Relaxed structures: Fd-3m Y2Ti2O7(100) on Ia-3 Sc2O3(100)

2 cells of Y2Ti2O7(100) on 1 of Sc2O3(100), with [001] along [001]; the film is strained by −2.4% and −2.4% in the plane and +1.8% along its normal. The learned potential PET-MAD placed the film on the substrate, for up to three pairs of terminations. DFT then relaxed up to 6 Å on each side of the interface, with the rest of the substrate held and the rest of the film rigid, and the same atoms of each slab alone.

The strained slab of Fd-3m Y2Ti2O7(100) alone (112 O, 32 Ti and 32 Y atoms), relaxed in r2SCAN+rVV10:
176
Lattice="9.8413 0 0 0 9.8413 0 0 0 35.84" pbc="T T F"
O 9.062 2.727 6.684
O 2.208 5.301 6.691
O 4.323 7.47 6.67
O 6.954 0.467 6.775
Ti 7.987 1.644 7.639
Y 0.454 4.318 7.633
Ti 3.35 6.304 7.63
Y 5.254 9.212 7.601
O 8.998 0.549 8.824
O 6.319 1.998 8.759
O 4.425 5.301 8.841
O 1.637 3.145 8.975
O 1.802 6.022 9.05
O 6.49 8.237 9.038
O 8.62 3.146 9.107
O 3.659 7.902 9.062
O 4.112 0.624 9.427
O 9.05 5.717 9.464
Y 0.427 1.823 10.104
Y 2.889 4.373 10.223
Ti 0.617 6.716 10.22
Y 5.343 6.842 10.197
O 1.249 8.503 10.171
Ti 3.047 9.152 10.224
Ti 5.472 1.786 10.259
Y 7.969 9.102 10.27
Ti 8.078 4.264 10.37
O 6.712 3.109 11.207
O 6.274 0.555 11.4
O 4.184 2.721 11.363
O 7.063 5.623 11.415
O 2.16 0.662 11.502
O 9.149 7.604 11.541
O 9.103 0.659 11.591
O 9.227 3.553 11.568
O 4.188 5.574 11.595
O 1.378 5.772 11.62
O 4.027 8.415 11.616
O 1.804 3.207 12.093
O 6.616 8.02 12.093
Ti 2.963 1.886 12.729
Y 5.476 4.315 12.725
Y 7.906 1.896 12.804
Ti 7.895 6.8 12.759
Ti 0.559 4.378 12.896
Y 0.488 9.332 12.862
Ti 5.443 9.281 12.851
Y 3.103 6.72 12.99
O 4.229 0.668 13.653
O 9.15 5.589 13.653
O 6.691 0.222 14.098
O 1.768 1.113 14.096
O 3.791 3.128 14.099
O 6.693 3.128 14.101
O 9.598 3.134 14.102
O 1.77 5.143 14.098
O 6.689 6.034 14.096
O 1.772 8.049 14.101
O 8.711 8.049 14.099
O 4.677 8.054 14.102
O 9.153 0.669 14.547
O 4.233 5.59 14.547
Ti 0.54 1.907 15.38
Y 5.456 1.901 15.38
Ti 2.997 4.362 15.373
Y 7.918 4.359 15.387
Y 0.535 6.822 15.38
Ti 5.46 6.827 15.38
Y 2.997 9.28 15.387
Ti 7.917 9.283 15.373
O 1.773 3.128 16.215
O 6.694 8.049 16.215
O 1.329 0.667 16.663
O 4.233 0.668 16.665
O 7.14 0.671 16.661
O 9.156 2.683 16.666
O 4.228 3.571 16.666
O 2.219 5.592 16.661
O 6.249 5.588 16.663
O 9.153 5.588 16.665
O 4.235 7.604 16.666
O 9.148 8.492 16.666
O 6.692 3.13 17.114
O 1.771 8.05 17.114
Ti 7.918 1.899 17.946
Y 0.546 4.359 17.942
Ti 5.452 4.363 17.938
Ti 2.998 6.82 17.946
Ti 0.532 9.284 17.938
Y 5.467 9.279 17.942
Y 3.002 1.896 17.95
Y 7.923 6.817 17.95
O 9.15 0.668 18.782
O 4.229 5.589 18.782
O 1.77 0.222 19.227
O 6.689 1.113 19.225
O 1.772 3.128 19.23
O 4.677 3.134 19.231
O 8.711 3.128 19.228
O 6.691 5.143 19.227
O 1.768 6.034 19.225
O 3.791 8.049 19.228
O 6.693 8.049 19.23
O 9.598 8.054 19.231
O 4.233 0.669 19.676
O 9.153 5.59 19.676
Y 0.535 1.901 20.508
Ti 5.46 1.907 20.509
Y 2.997 4.359 20.516
Ti 7.917 4.362 20.502
Ti 0.54 6.827 20.509
Y 5.456 6.822 20.508
Ti 2.997 9.283 20.502
Y 7.918 9.28 20.516
O 6.694 3.128 21.344
O 1.773 8.049 21.344
O 2.219 0.671 21.79
O 6.249 0.667 21.791
O 9.153 0.668 21.794
O 4.235 2.683 21.794
O 9.148 3.571 21.795
O 1.329 5.588 21.791
O 4.233 5.588 21.794
O 7.14 5.592 21.79
O 9.156 7.604 21.794
O 4.228 8.492 21.795
O 1.771 3.13 22.243
O 6.692 8.05 22.243
Ti 3.017 1.883 22.957
Y 5.483 4.344 23.045
Ti 7.937 6.804 22.957
Y 0.562 9.264 23.045
Y 7.924 1.89 23.135
Y 3.004 6.811 23.135
Ti 0.521 4.373 23.154
Ti 5.442 9.294 23.154
O 4.217 0.682 23.809
O 9.138 5.603 23.809
O 1.803 1.085 24.309
O 3.819 3.098 24.308
O 6.671 3.152 24.316
O 6.724 6.006 24.309
O 8.739 8.019 24.308
O 1.75 8.072 24.316
O 6.649 0.269 24.489
O 9.551 3.175 24.494
O 1.729 5.19 24.489
O 4.63 8.096 24.494
O 9.113 0.71 24.797
O 4.192 5.631 24.797
Ti 3.102 4.186 25.548
Ti 8.022 9.107 25.548
Ti 0.715 1.802 25.55
Ti 5.636 6.723 25.55
Y 5.433 1.922 25.69
Y 7.898 4.387 25.692
Y 0.512 6.843 25.69
Y 2.978 9.307 25.692
O 1.725 3.177 26.448
O 6.646 8.098 26.448
O 1.175 0.622 26.818
O 4.279 3.722 26.816
O 6.096 5.543 26.818
O 9.199 8.642 26.816
O 4.117 0.783 26.916
O 9.038 5.704 26.916
O 6.902 2.919 27.084
O 1.981 7.839 27.084
Y 2.958 1.945 28.238
Ti 5.824 3.995 28.24
Y 7.879 6.865 28.238
Ti 0.903 8.916 28.24
O 1.894 0.237 29.183
O 4.657 3.006 29.184
O 6.814 5.157 29.183
O 9.578 7.927 29.184

The interface (208 O, 64 Sc, 32 Ti and 32 Y atoms), relaxed in r2SCAN+rVV10:
336
Lattice="9.8413 0 0 0 9.8413 0 0 0 60.48" pbc="T T F"
O 8.388 6.138 7.889
Sc 4.569 7.184 9.079
Sc 9.37 7.322 9.052
Sc 7.641 4.934 9.267
Sc 2.415 0.118 9.408
O 1.343 8.156 9.601
O 3.66 1.528 9.895
O 6.145 6.564 9.871
O 8.879 3.501 9.957
O 3.496 5.941 9.99
O 6.584 0.968 10.086
O 3.908 8.7 10.104
O 8.446 8.693 10.051
O 6.215 3.91 10.348
O 1.175 1.056 10.506
O 8.749 6.106 10.546
Sc 5.095 0.454 11.1
Sc 7.415 2.397 11.061
Sc 5.031 5.153 11.292
Sc 2.434 7.289 11.281
Sc 9.763 9.535 11.34
Sc 2.573 2.319 11.389
Sc 9.694 4.529 11.45
Sc 7.355 7.495 11.353
O 3.891 3.724 12.233
O 1.097 6.072 12.203
O 5.934 8.697 12.232
O 8.801 1.177 12.265
O 1.532 8.728 12.511
O 3.427 1.044 12.6
O 1.197 3.401 12.561
O 8.313 3.835 12.647
O 6.449 6.015 12.584
O 6.106 1.559 12.661
O 3.746 6.428 12.655
O 8.649 8.365 12.745
Sc 7.33 0.061 13.396
Sc 2.495 4.914 13.382
Sc 4.619 2.433 13.746
Sc 9.478 2.442 13.749
Sc 0.35 7.385 13.746
Sc 5.262 7.389 13.727
Sc 7.369 4.925 14.105
Sc 2.473 9.826 14.083
O 1.17 1.522 14.799
O 6.091 3.399 14.799
O 8.671 6.442 14.799
O 3.75 8.32 14.799
O 8.32 1.066 14.903
O 3.399 3.855 14.903
O 1.522 5.987 14.903
O 6.442 8.775 14.903
O 3.855 1.17 15.255
O 8.775 3.75 15.255
O 5.987 6.091 15.255
O 1.066 8.671 15.255
Sc 0 0.351 16.193
Sc 2.46 2.46 16.193
Sc 7.381 2.46 16.193
Sc 4.921 4.57 16.193
Sc 0 5.272 16.193
Sc 2.46 7.381 16.193
Sc 7.381 7.381 16.193
Sc 4.921 9.49 16.193
O 5.987 1.17 17.132
O 1.066 3.75 17.132
O 3.855 6.091 17.132
O 8.775 8.671 17.132
O 1.522 1.066 17.483
O 6.442 3.855 17.483
O 8.32 5.987 17.483
O 3.399 8.775 17.483
O 8.671 1.522 17.588
O 3.75 3.399 17.588
O 1.17 6.442 17.588
O 6.091 8.32 17.588
Sc 7.381 0 18.303
Sc 2.46 4.921 18.303
Sc 0.351 2.46 18.654
Sc 5.272 2.46 18.654
Sc 4.57 7.381 18.654
Sc 9.49 7.381 18.654
Sc 2.46 0 19.005
Sc 7.381 4.921 19.005
O 3.75 1.522 19.72
O 8.671 3.399 19.72
O 6.091 6.442 19.72
O 1.17 8.32 19.72
O 6.442 1.066 19.824
O 1.522 3.855 19.824
O 3.399 5.987 19.824
O 8.32 8.775 19.824
O 1.066 1.17 20.175
O 5.987 3.75 20.175
O 8.775 6.091 20.175
O 3.855 8.671 20.175
Sc 4.921 0.351 21.114
Sc 2.46 2.46 21.114
Sc 7.381 2.46 21.114
Sc 0 4.57 21.114
Sc 4.921 5.272 21.114
Sc 2.46 7.381 21.114
Sc 7.381 7.381 21.114
Sc 0 9.49 21.114
O 8.775 1.17 22.053
O 3.855 3.75 22.053
O 1.066 6.091 22.053
O 5.987 8.671 22.053
O 3.399 1.066 22.404
O 8.32 3.855 22.404
O 6.442 5.987 22.404
O 1.522 8.775 22.404
O 6.091 1.522 22.508
O 1.17 3.399 22.508
O 3.75 6.442 22.508
O 8.671 8.32 22.508
Sc 7.364 0.011 23.233
Sc 2.47 4.92 23.196
Sc 4.58 2.45 23.57
Sc 9.475 2.461 23.559
Sc 0.359 7.397 23.575
Sc 5.231 7.404 23.593
Sc 7.352 4.931 23.938
Sc 2.519 9.773 23.922
O 1.184 1.469 24.515
O 6.088 3.412 24.631
O 3.395 3.832 24.697
O 1.521 5.988 24.668
O 3.751 8.284 24.699
O 8.281 1.113 24.754
O 8.644 6.446 24.772
O 6.413 8.8 24.768
O 1.065 8.662 25.049
O 3.933 1.139 25.096
O 8.73 3.758 25.111
O 5.963 6.116 25.087
Sc 0.033 0.318 25.929
Sc 2.479 2.364 25.898
Sc 0.134 5.287 25.863
Sc 7.358 2.52 26.044
Sc 4.845 4.654 26.004
Sc 7.277 7.522 25.996
Sc 2.438 7.468 26.243
Sc 4.814 9.431 26.285
O 1.084 3.704 26.777
O 8.688 8.769 26.775
O 3.64 5.941 26.925
O 1.454 1.1 27.163
O 5.985 1.133 27.346
O 6.335 3.88 27.291
O 0.997 6.324 27.345
O 3.326 8.845 27.306
O 3.663 3.28 27.358
O 8.622 1.641 27.518
O 6.255 8.28 27.587
Sc 2.256 4.894 27.924
Sc 7.561 9.704 28.036
Sc 0.48 2.337 28.233
Sc 5.205 2.713 28.311
O 1.35 3.853 29.468
O 0.746 1.133 30.029
O 8.287 9.101 29.996
O 6.081 5.706 30.125
O 4.315 3.358 30.161
Y 6.791 7.58 30.936
Ti 9.694 9.812 31.026
Y 2.042 2.868 31.112
Ti 5.086 4.665 31.142
O 0.969 8.696 32.076
O 6.136 3.69 32.34
O 8.077 6.588 32.332
O 0.296 1.457 32.442
O 3.296 1.511 32.425
O 3.373 4.482 32.361
O 5.22 6.364 32.421
O 8.31 9.508 32.487
O 5.758 8.898 32.835
O 0.844 3.986 32.928
Y 2.056 0.264 33.528
Y 9.425 7.682 33.545
Y 4.542 2.687 33.638
Ti 7.112 0.09 33.74
Ti 2.228 5.013 33.708
Y 7.049 5.241 33.654
Ti 4.743 7.544 33.713
Ti 9.646 2.604 33.753
O 3.285 6.465 34.412
O 8.238 1.506 34.52
O 5.773 1.083 34.804
O 8.664 3.975 34.805
O 0.849 5.998 34.785
O 3.74 8.9 34.792
O 0.847 8.867 34.938
O 0.927 1.875 34.957
O 2.948 3.929 34.953
O 5.79 3.976 34.99
O 5.816 6.818 34.968
O 7.839 8.821 34.958
O 3.348 1.505 35.487
O 8.252 6.409 35.459
Ti 4.553 0.249 36.139
Ti 9.501 5.185 36.131
Y 2.115 7.626 36.127
Y 9.519 0.229 36.231
Y 7.041 2.711 36.158
Ti 2.132 2.692 36.308
Y 4.606 5.14 36.261
Ti 7.051 7.615 36.314
O 0.885 3.94 37.036
O 5.806 8.861 37.036
O 1.332 1.485 37.485
O 5.367 1.479 37.482
O 8.269 1.48 37.484
O 3.347 3.494 37.481
O 8.265 4.385 37.479
O 0.446 6.4 37.482
O 3.349 6.4 37.484
O 6.253 6.405 37.485
O 8.267 8.415 37.481
O 3.344 9.306 37.479
O 5.809 3.941 37.93
O 0.888 8.862 37.93
Ti 2.116 0.258 38.763
Y 7.032 0.252 38.762
Ti 4.573 2.714 38.756
Y 9.494 2.71 38.77
Y 2.111 5.173 38.762
Ti 7.037 5.179 38.763
Y 4.573 7.631 38.77
Ti 9.494 7.634 38.756
O 3.349 1.479 39.598
O 8.27 6.4 39.598
O 0.89 1.034 40.048
O 5.804 1.922 40.049
O 0.888 3.94 40.048
O 3.796 3.943 40.044
O 7.825 3.939 40.046
O 5.811 5.955 40.048
O 0.883 6.843 40.049
O 2.905 8.86 40.046
O 5.809 8.861 40.048
O 8.716 8.864 40.044
O 8.268 1.481 40.497
O 3.347 6.401 40.497
Y 4.578 0.247 41.333
Ti 9.494 0.25 41.329
Y 2.123 2.71 41.325
Ti 7.029 2.714 41.321
Ti 4.574 5.171 41.329
Y 9.499 5.168 41.333
Ti 2.108 7.635 41.321
Y 7.043 7.631 41.325
O 5.806 3.94 42.164
O 0.885 8.861 42.164
O 0.446 1.479 42.611
O 3.349 1.48 42.612
O 6.253 1.485 42.614
O 8.267 3.494 42.61
O 3.344 4.385 42.608
O 1.332 6.405 42.614
O 5.367 6.4 42.611
O 8.269 6.4 42.612
O 3.347 8.415 42.61
O 8.265 9.306 42.608
O 0.888 3.941 43.059
O 5.809 8.862 43.059
Y 2.111 0.252 43.891
Ti 7.037 0.258 43.892
Y 4.573 2.71 43.898
Ti 9.494 2.714 43.884
Ti 2.116 5.179 43.892
Y 7.032 5.173 43.891
Ti 4.573 7.634 43.884
Y 9.494 7.631 43.898
O 8.27 1.479 44.727
O 3.349 6.4 44.727
O 5.811 1.034 45.177
O 0.883 1.922 45.178
O 2.905 3.939 45.174
O 5.809 3.94 45.177
O 8.716 3.943 45.173
O 0.89 5.955 45.177
O 5.804 6.843 45.178
O 0.888 8.861 45.177
O 3.796 8.864 45.173
O 7.825 8.86 45.174
O 3.347 1.481 45.625
O 8.268 6.401 45.625
Ti 4.593 0.234 46.34
Ti 9.514 5.155 46.34
Y 7.059 2.695 46.428
Y 2.139 7.616 46.428
Y 9.501 0.241 46.518
Ti 2.097 2.725 46.537
Y 4.58 5.162 46.518
Ti 7.018 7.645 46.537
O 0.873 3.954 47.192
O 5.793 8.875 47.192
O 5.395 1.45 47.691
O 8.247 1.503 47.699
O 8.3 4.357 47.692
O 0.474 6.37 47.691
O 3.326 6.424 47.699
O 3.379 9.278 47.692
O 1.286 1.526 47.877
O 3.305 3.541 47.872
O 6.207 6.447 47.877
O 8.225 8.462 47.872
O 5.768 3.982 48.18
O 0.848 8.903 48.18
Ti 2.292 0.154 48.933
Ti 4.678 2.537 48.931
Ti 7.212 5.074 48.933
Ti 9.598 7.458 48.931
Y 7.009 0.273 49.073
Y 9.475 2.738 49.075
Y 2.088 5.194 49.073
Y 4.554 7.659 49.075
O 3.301 1.528 49.831
O 8.222 6.449 49.831
O 5.855 2.073 50.199
O 7.672 3.894 50.201
O 0.934 6.994 50.199
O 2.751 8.815 50.201
O 0.773 4.055 50.299
O 5.694 8.976 50.299
O 8.478 1.27 50.467
O 3.558 6.191 50.467
Y 4.534 0.296 51.621
Ti 7.4 2.346 51.623
Y 9.455 5.217 51.621
Ti 2.48 7.267 51.623
O 6.233 1.358 52.567
O 8.391 3.509 52.566
O 1.312 6.278 52.567
O 3.47 8.429 52.566
